Relaxed crystal structures

ZrCl (R-3m), relaxed in r2SCAN:
{"group": "R-3m", "cell": {"a": 3.444, "c": 27.52}, "sites": [["Zr", "6c", 0, 0, 0.1237], ["Cl", "6c", 0, 0, 0.394]]}

ZrTl (P4/mmm), relaxed in r2SCAN:
{"group": "P4/mmm", "cell": {"a": 3.208, "c": 4.377}, "sites": [["Zr", "1a", 0, 0, 0], ["Tl", "1d", 0.5, 0.5, 0.5]]}

ZrPb (P4/mmm), relaxed in r2SCAN:
{"group": "P4/mmm", "cell": {"a": 3.32, "c": 4.298}, "sites": [["Zr", "1a", 0, 0, 0], ["Pb", "1d", 0.5, 0.5, 0.5]]}
